Relaxed structures: Mg2AsI

One point defect at a time was put into Mg2AsI: As vacancy; I vacancy; Mg interstitial. The perfect cell has 36 atoms. Its lattice was held, and the atoms relaxed.

A neutral As vacancy in Mg2AsI (P3m1), 36-atom cell, spin-polarized, relaxed in PBEsol (VASP):
{"group": "R3m", "cell": {"a": 12.352, "c": 21.537}, "sites": [["As", "3a", 0, 0, 0.1794], ["As", "3a", 0, 0, 0.5129], ["As", "18c", 0.005, 0.3373, 0.5111], ["I", "9b", 0.2158, 0.1079, 0.3335], ["I", "9b", 0.2168, 0.1084, 0.9944], ["I", "9b", 0.2209, 0.1105, 0.6663], ["Mg", "9b", 0.0874, 0.5437, 0.5794], ["Mg", "9b", 0.1074, 0.5537, 0.9057], ["Mg", "9b", 0.1103, 0.2207, 0.5746], ["Mg", "9b", 0.1844, 0.0922, 0.8027], ["Mg", "9b", 0.2222, 0.4443, 0.1313], ["Mg", "9b", 0.2222, 0.1111, 0.1282]]}

A neutral I vacancy in Mg2AsI (P3m1), 36-atom cell, spin-polarized, relaxed in PBEsol (VASP):
{"group": "R3m", "cell": {"a": 12.352, "c": 21.537}, "sites": [["As", "9b", 0.1101, 0.2202, 0.0679], ["As", "9b", 0.1103, 0.2206, 0.7394], ["As", "9b", 0.1108, 0.2217, 0.4014], ["I", "3a", 0, 0, 0.221], ["I", "3a", 0, 0, 0.5546], ["I", "18c", 0.0028, 0.3359, 0.5549], ["Mg", "3a", 0, 0, 0.009], ["Mg", "3a", 0, 0, 0.3521], ["Mg", "3a", 0, 0, 0.6869], ["Mg", "9b", 0.2184, 0.1092, 0.1299], ["Mg", "9b", 0.2197, 0.4394, 0.4635], ["Mg", "9b", 0.2216, 0.4433, 0.1298], ["Mg", "18c", 0.0001, 0.3348, 0.3531]]}

A neutral Mg interstitial in Mg2AsI (P3m1), 36-atom cell, relaxed in PBEsol (VASP):
{"group": "R3m", "cell": {"a": 12.352, "c": 21.537}, "sites": [["As", "9b", 0.2119, 0.1059, 0.9635], ["As", "9b", 0.2158, 0.1079, 0.6176], ["As", "9b", 0.2215, 0.4431, 0.9561], ["I", "9b", 0.1073, 0.5536, 0.7771], ["I", "9b", 0.1089, 0.5544, 0.1096], ["I", "9b", 0.1102, 0.2205, 0.7749], ["Mg", "3a", 0, 0, 0.0294], ["Mg", "3a", 0, 0, 0.3457], ["Mg", "3a", 0, 0, 0.5282], ["Mg", "3a", 0, 0, 0.6857], ["Mg", "9b", 0.0847, 0.5424, 0.243], ["Mg", "9b", 0.1099, 0.2197, 0.907], ["Mg", "9b", 0.1099, 0.555, 0.9069], ["Mg", "18c", 0.0009, 0.3324, 0.3512]]}
